Relaxed point defects in ZnSnIn2O6 (Ibca)

Each is one defect in a periodic cell, named by the atoms that it adds and removes. Nearby atoms may have rearranged, and its site needn't be the most stable one. Unless it was free, the lattice is the bulk crystal's, which may come from another functional.

In in place of one O atom (In17O47Sn8Zn8, charge +3), loosely relaxed in r2SCAN+rVV10:
80
Lattice="-9.8698 0 0 0 -9.9365 0 0 0 10.0018" pbc="T T T"
In -2.452 -9.598 0.012
In -7.393 -5.238 0.001
In -0.02 -2.425 0.35
In -4.909 -7.423 0.372
O -6.531 -8.756 1.191
O -0.847 -8.467 1.244
O -3.303 -6.147 1.228
O -8.337 -3.741 1.199
O -3.877 -3.45 1.218
O -5.967 -1.487 1.21
O -1.602 -1.182 1.207
O -8.797 -6.445 1.286
O -3.806 -8.869 1.59
Zn -8.38 -8.367 1.641
O -5.985 -5.946 1.582
O -1.18 -3.873 1.584
O -8.743 -0.933 1.597
Zn -2.492 -7.473 2.537
Sn -9.582 -4.866 2.462
Sn -4.455 -4.912 2.525
Zn -7.359 -2.484 2.502
Zn -2.528 -2.466 2.507
Sn -5.291 -0.011 2.512
Sn -0.485 -0.113 2.585
In -7.051 -6.707 3.248
O -3.812 -1.053 3.44
O -8.8 -8.882 3.493
O -0.956 -6.051 3.514
O -6.048 -3.956 3.45
O -1.63 -8.795 3.828
O -3.865 -6.449 3.834
O -6.506 -1.176 3.821
O -5.921 -8.441 3.856
O -3.336 -3.77 3.865
O -8.827 -3.586 3.858
O -1.077 -1.572 3.851
In -4.934 -2.483 4.674
In -0.132 -7.582 4.774
In -7.357 -9.639 5.078
In -2.449 -5.273 5.055
In -7.398 -4.569 5.131
In -2.501 -0.371 5.057
In 0.001 -2.488 5.42
In -4.843 -7.471 5.464
O -3.322 -8.763 6.233
O -6.5 -6.165 6.187
O -1.551 -3.778 6.215
O -5.959 -3.469 6.246
O -3.904 -1.501 6.238
O -8.306 -1.189 6.202
O -8.797 -8.447 6.259
O -1.048 -6.457 6.262
O -6.038 -8.876 6.63
O -3.793 -6.004 6.625
O -8.733 -3.895 6.643
O -1.125 -1.042 6.605
Zn -2.494 -7.436 7.55
Sn -5.288 -4.954 7.544
Sn -0.377 -4.932 7.536
Zn -7.381 -2.477 7.515
Zn -2.467 -2.478 7.52
Sn -9.508 -0.007 7.536
Sn -4.531 -0.003 7.537
Zn -7.366 -7.459 7.563
O -1.141 -8.882 8.438
O -3.794 -3.903 8.436
O -6.032 -1.079 8.394
O -8.75 -5.981 8.477
O -3.888 -8.43 8.832
O -5.985 -6.443 8.832
O -1.597 -6.12 8.827
O -1.043 -3.453 8.826
O -8.815 -1.491 8.803
O -3.348 -1.173 8.849
O -8.309 -8.733 8.913
O -6.485 -3.759 8.85
In -0.074 -7.393 9.545
In -4.904 -2.478 9.644
In -7.325 -0.407 9.916
In -2.485 -4.618 9.993

In in place of one O atom (In17O47Sn8Zn8, charge +5), loosely relaxed in r2SCAN+rVV10:
80
Lattice="-9.8698 0 0 0 -9.9365 0 0 0 10.0018" pbc="T T T"
In -2.462 -9.564 0.025
In -7.427 -5.187 0.013
In -2.454 -4.567 0.041
In -4.891 -7.392 0.328
In -0.034 -2.346 0.37
O -6.532 -8.675 1.246
O -3.309 -6.124 1.218
O -8.362 -3.674 1.192
O -3.883 -3.42 1.242
O -5.97 -1.462 1.204
O -1.595 -1.117 1.241
Zn -8.566 -8.542 1.325
O -0.867 -8.385 1.253
O -8.665 -6.412 1.48
O -5.971 -5.921 1.532
O -3.804 -8.854 1.579
O -1.198 -3.802 1.605
O -8.755 -0.787 1.582
Sn -9.615 -4.819 2.446
Sn -4.462 -4.895 2.537
Zn -7.319 -2.503 2.509
Zn -2.511 -2.441 2.541
Sn -5.233 -0.063 2.51
Zn -2.502 -7.456 2.561
Sn -0.486 -0.049 2.634
In -7.004 -7.137 2.907
O -6.048 -3.927 3.428
O -3.764 -1.071 3.449
O -8.69 -8.696 3.465
O -0.888 -6.008 3.567
O -3.854 -6.452 3.809
O -8.825 -3.605 3.844
O -6.504 -1.217 3.841
O -1.57 -8.747 3.876
O -5.8 -8.599 3.862
O -3.336 -3.767 3.879
O -1.035 -1.533 3.872
In -4.916 -2.495 4.689
In -0.036 -7.514 4.826
O -7.177 -6.535 4.894
In -2.457 -5.269 5.046
In -7.361 -9.637 5.087
In -7.383 -4.524 5.057
In -2.501 -0.338 5.068
In -4.939 -7.43 5.381
In -9.865 -2.493 5.417
O -3.389 -8.717 6.188
O -1.56 -3.765 6.22
O -3.942 -1.466 6.241
O -8.311 -1.196 6.21
O -1.099 -6.452 6.281
O -5.943 -3.608 6.26
O -8.819 -8.473 6.364
O -3.994 -5.961 6.55
O -8.703 -3.922 6.638
O -1.146 -1.046 6.615
O -6.101 -8.733 6.666
Sn -4.552 -9.875 7.51
Zn -2.524 -7.442 7.498
Sn -0.395 -4.896 7.529
Zn -7.401 -2.488 7.523
Zn -2.428 -2.411 7.536
Sn -9.552 -0.028 7.569
Zn -7.452 -7.563 7.693
Sn -5.191 -4.833 7.681
O -1.172 -8.862 8.433
O -6.025 -1.053 8.351
O -8.791 -5.982 8.52
O -3.703 -3.811 8.468
O -6.059 -6.399 8.69
O -3.9 -8.378 8.805
O -1.682 -6.066 8.783
O -1.001 -3.427 8.847
O -8.789 -1.472 8.812
O -3.349 -1.101 8.833
O -6.436 -3.696 8.92
O -8.378 -8.707 9.111
In -0.202 -7.323 9.533
In -4.836 -2.394 9.676
In -7.27 -0.419 9.9

In in place of one O atom (In17O47Sn8Zn8, charge -1), loosely relaxed in r2SCAN+rVV10:
80
Lattice="-9.8698 0 0 0 -9.9365 0 0 0 10.0018" pbc="T T T"
In -2.488 -9.58 0.009
In -7.422 -5.253 0.007
In -0.029 -2.468 0.306
In -4.953 -7.423 0.426
O -8.911 -6.437 1.124
O -1.639 -1.214 1.146
O -6.56 -8.755 1.178
O -0.961 -8.48 1.22
O -3.379 -6.123 1.208
O -8.34 -3.748 1.151
O -3.873 -3.455 1.199
O -5.964 -1.435 1.192
O -8.779 -1.041 1.522
O -3.819 -8.844 1.603
O -1.18 -3.879 1.553
O -6.078 -5.958 1.662
Zn -8.295 -8.179 1.882
Sn -5.316 -9.904 2.523
Zn -2.481 -7.44 2.528
Sn -9.575 -4.888 2.469
Sn -4.53 -4.89 2.541
Zn -2.533 -2.488 2.496
Zn -7.402 -2.422 2.47
Sn -0.505 -0.152 2.521
O -5.976 -3.65 3.28
O -1.135 -6.01 3.419
O -3.794 -1.001 3.418
O -8.824 -9.216 3.487
In -7.148 -6.569 3.483
O -1.589 -8.768 3.813
O -3.882 -6.441 3.824
O -8.842 -3.461 3.792
O -1.15 -1.583 3.818
O -6.492 -1.118 3.835
O -5.948 -8.4 3.868
O -3.344 -3.766 3.869
In -9.835 -7.495 4.587
In -4.901 -2.416 4.648
In -2.443 -5.29 5.021
In -2.484 -0.299 5.032
In -7.375 -9.627 5.075
In -7.288 -4.505 5.056
In -0.002 -2.475 5.363
In -4.906 -7.392 5.466
O -3.365 -8.719 6.211
O -8.816 -8.447 6.228
O -0.995 -6.468 6.183
O -1.547 -3.776 6.182
O -5.902 -3.425 6.25
O -3.884 -1.455 6.226
O -8.304 -1.203 6.186
O -6.48 -6.142 6.393
O -6.058 -8.865 6.63
O -3.761 -5.976 6.629
O -8.71 -3.888 6.582
O -1.14 -1.051 6.578
Sn -9.517 -9.935 7.493
Sn -4.556 -9.915 7.531
Zn -2.47 -7.441 7.499
Sn -0.349 -4.955 7.469
Zn -7.39 -2.481 7.506
Zn -2.465 -2.475 7.499
Zn -7.398 -7.455 7.576
Sn -5.279 -4.951 7.576
O -1.17 -8.889 8.404
O -8.75 -5.998 8.424
O -3.787 -3.873 8.437
O -6.056 -1.063 8.401
O -3.92 -8.418 8.834
O -1.601 -6.133 8.781
O -1.042 -3.484 8.772
O -8.835 -1.496 8.76
O -3.363 -1.162 8.83
O -8.331 -8.742 8.869
O -5.967 -6.417 8.921
O -6.487 -3.749 8.86
In -0.083 -7.426 9.543
In -4.913 -2.455 9.66
In -7.385 -0.38 9.935
In -2.479 -4.639 9.985

In in place of one O atom (In17O47Sn8Zn8, charge +4, atomic moments summing to 0.7 μB), loosely relaxed in r2SCAN+rVV10:
80
Lattice="-9.8698 0 0 0 -9.9365 0 0 0 10.0018" pbc="T T T"
In -2.455 -9.562 0.029
In -2.449 -4.568 0.045
In -4.896 -7.388 0.333
In -0.025 -2.351 0.375
O -6.522 -8.691 1.232
O -3.305 -6.124 1.22
O -8.353 -3.678 1.187
O -3.874 -3.42 1.243
O -5.967 -1.474 1.209
O -1.593 -1.123 1.245
Zn -8.557 -8.547 1.316
O -0.88 -8.396 1.255
O -8.7 -6.43 1.409
O -5.985 -5.918 1.525
O -3.801 -8.852 1.579
O -1.188 -3.802 1.612
O -8.755 -0.788 1.575
Sn -4.473 -4.899 2.529
Sn -9.6 -4.828 2.452
Zn -7.322 -2.517 2.512
Zn -2.51 -2.443 2.546
Sn -5.236 -0.058 2.511
Zn -2.503 -7.458 2.566
Sn -0.486 -0.05 2.642
In -7.024 -7.116 2.914
O -6.054 -3.939 3.439
O -8.694 -8.702 3.464
O -3.771 -1.07 3.452
O -0.913 -6.011 3.56
O -3.866 -6.447 3.809
O -8.823 -3.581 3.847
O -6.51 -1.22 3.835
O -1.571 -8.744 3.886
O -5.805 -8.59 3.855
O -3.345 -3.77 3.878
O -1.05 -1.533 3.878
In -4.925 -2.491 4.693
In -0.035 -7.505 4.83
O -7.155 -6.555 4.949
In -2.456 -5.272 5.046
In -7.354 -9.634 5.085
In -7.393 -4.532 5.064
In -2.507 -0.331 5.072
In -4.949 -7.427 5.387
In -9.861 -2.482 5.421
O -3.391 -8.711 6.19
O -1.56 -3.76 6.218
O -3.938 -1.47 6.245
O -8.305 -1.19 6.212
O -1.094 -6.449 6.284
O -5.948 -3.604 6.258
O -8.815 -8.474 6.353
O -3.978 -5.962 6.553
O -8.708 -3.911 6.641
O -1.145 -1.039 6.618
O -6.097 -8.745 6.674
Sn -4.545 -9.875 7.51
Zn -2.517 -7.439 7.499
Sn -0.398 -4.894 7.529
Zn -7.398 -2.486 7.52
Zn -2.425 -2.41 7.537
Sn -9.547 -0.022 7.568
Zn -7.455 -7.548 7.671
Sn -5.19 -4.833 7.677
O -1.165 -8.851 8.44
O -6.016 -1.061 8.353
O -8.782 -5.982 8.492
O -3.701 -3.811 8.471
O -6.054 -6.406 8.687
O -3.896 -8.379 8.811
O -1.683 -6.062 8.782
O -8.788 -1.475 8.81
O -3.344 -1.101 8.839
O -6.435 -3.695 8.915
O -1.003 -3.424 8.851
O -8.376 -8.711 9.099
In -0.194 -7.303 9.545
In -4.835 -2.401 9.676
In -7.264 -0.425 9.896
In -7.426 -5.189 10

In in place of one Zn atom (In17O48Sn8Zn7, charge +1), loosely relaxed in r2SCAN+rVV10:
80
Lattice="-9.8698 0 0 0 -9.9365 0 0 0 10.0018" pbc="T T T"
In -4.889 -7.44 0.317
In -0.007 -2.479 0.357
O -6.46 -8.77 1.138
O -1.021 -8.45 1.203
O -8.841 -6.442 1.215
O -3.371 -6.153 1.189
O -8.321 -3.785 1.192
O -3.902 -3.48 1.203
O -5.978 -1.502 1.194
O -1.568 -1.19 1.177
O -3.795 -8.887 1.569
O -6.066 -6.018 1.565
O -1.149 -3.907 1.584
O -8.734 -1.034 1.577
In -7.401 -7.455 2.5
Zn -2.467 -7.456 2.501
Sn -4.548 -4.957 2.505
Sn -9.542 -4.929 2.524
Zn -7.401 -2.486 2.499
Zn -2.466 -2.487 2.5
Sn -5.26 -0.045 2.479
Sn -0.385 -0.017 2.493
O -8.736 -8.893 3.435
O -1.138 -6.024 3.431
O -6.069 -3.939 3.422
O -3.783 -1.067 3.416
O -1.561 -8.758 3.812
O -5.962 -8.469 3.784
O -3.913 -6.459 3.797
O -3.366 -3.784 3.823
O -8.825 -3.47 3.806
O -1.031 -1.492 3.798
O -6.482 -1.189 3.808
O -8.342 -6.143 3.862
In -4.927 -2.494 4.643
In -0.044 -7.47 4.683
In -7.383 -9.658 5.034
In -2.476 -5.29 5.012
In -7.403 -4.625 5.025
In -2.46 -0.33 5.005
In -4.92 -7.454 5.378
In -0.009 -2.489 5.372
O -3.364 -8.753 6.173
O -8.821 -8.463 6.202
O -1.053 -6.46 6.223
O -6.498 -6.158 6.173
O -1.567 -3.785 6.186
O -5.971 -3.477 6.207
O -3.891 -1.493 6.198
O -8.307 -1.203 6.188
O -6.058 -8.888 6.574
O -3.804 -6.02 6.587
O -8.743 -3.922 6.59
O -1.129 -1.051 6.582
Zn -7.402 -7.454 7.501
Zn -2.467 -7.454 7.501
Sn -5.3 -4.967 7.499
Sn -0.376 -4.965 7.508
Zn -7.401 -2.485 7.501
Zn -2.466 -2.486 7.501
Sn -9.503 -0.007 7.505
Sn -4.556 -0.009 7.492
O -1.13 -8.889 8.414
O -8.745 -6.022 8.429
O -3.804 -3.921 8.42
O -6.059 -1.051 8.411
O -8.304 -8.751 8.83
O -3.88 -8.451 8.78
O -5.981 -6.448 8.8
O -1.569 -6.155 8.83
O -6.497 -3.77 8.813
O -1.042 -3.482 8.804
O -8.833 -1.498 8.794
O -3.367 -1.188 8.816
In -0.013 -7.458 9.623
In -4.925 -2.485 9.63
In -2.455 -9.621 9.989
In -7.418 -5.252 9.969
In -2.475 -4.643 9.998
In -7.402 -0.35 9.974

In in place of one Sn atom (In17O48Sn7Zn8, charge -1), relaxed in r2SCAN+rVV10:
80
Lattice="-9.8698 0 0 0 -9.9365 0 0 0 10.0018" pbc="T T T"
In -2.473 -9.605 0.006
In -7.395 -5.293 0.004
In -7.395 -0.317 0.005
In -4.93 -7.465 0.363
In -9.866 -2.481 0.365
O -6.525 -8.698 1.111
O -1.005 -8.453 1.193
O -8.831 -6.451 1.197
O -3.362 -6.135 1.17
O -8.312 -3.786 1.18
O -3.892 -3.473 1.201
O -6.053 -1.552 1.166
O -1.564 -1.188 1.173
O -3.748 -8.835 1.551
O -6.055 -6.002 1.568
O -1.132 -3.914 1.582
O -8.75 -1.048 1.576
Zn -7.38 -7.465 2.499
Zn -2.48 -7.469 2.488
Sn -9.502 -4.971 2.496
Sn -4.556 -4.971 2.496
Zn -7.387 -2.471 2.495
Zn -2.48 -2.472 2.504
In -5.291 -0.004 2.495
Sn -0.368 -0.003 2.496
O -8.751 -8.895 3.417
O -1.131 -6.027 3.41
O -6.054 -3.942 3.425
O -3.747 -1.107 3.441
O -1.564 -8.754 3.817
O -6.052 -8.39 3.824
O -3.89 -6.467 3.79
O -8.313 -6.154 3.813
O -3.363 -3.806 3.822
O -8.831 -3.489 3.794
O -1.005 -1.489 3.798
O -6.527 -1.243 3.881
In -9.867 -7.461 4.627
In -4.931 -2.477 4.629
In -7.396 -9.624 4.987
In -2.466 -5.306 4.995
In -7.395 -4.648 4.989
In -2.473 -0.336 4.985
In -4.952 -7.458 5.346
In -9.86 -2.485 5.359
O -3.373 -8.754 6.163
O -8.835 -8.453 6.194
O -1.035 -6.461 6.198
O -6.509 -6.152 6.187
O -1.562 -3.788 6.18
O -5.968 -3.486 6.2
O -3.894 -1.499 6.223
O -8.314 -1.185 6.195
O -6.068 -8.887 6.592
O -3.81 -6.023 6.573
O -8.738 -3.924 6.575
O -1.136 -1.054 6.578
Zn -7.397 -7.46 7.5
Zn -2.474 -7.457 7.496
Sn -5.307 -4.97 7.496
Sn -0.367 -4.971 7.497
Zn -7.397 -2.48 7.497
Zn -2.474 -2.483 7.501
Sn -9.505 -0.001 7.496
Sn -4.566 -0.002 7.496
O -1.137 -8.887 8.416
O -8.737 -6.016 8.419
O -3.811 -3.917 8.421
O -6.067 -1.053 8.401
O -8.314 -8.756 8.8
O -3.895 -8.441 8.769
O -5.966 -6.453 8.795
O -1.562 -6.152 8.815
O -6.509 -3.789 8.806
O -1.035 -3.48 8.795
O -8.836 -1.485 8.8
O -3.374 -1.186 8.832
In -9.859 -7.455 9.634
In -4.953 -2.482 9.648
In -2.466 -4.635 9.999
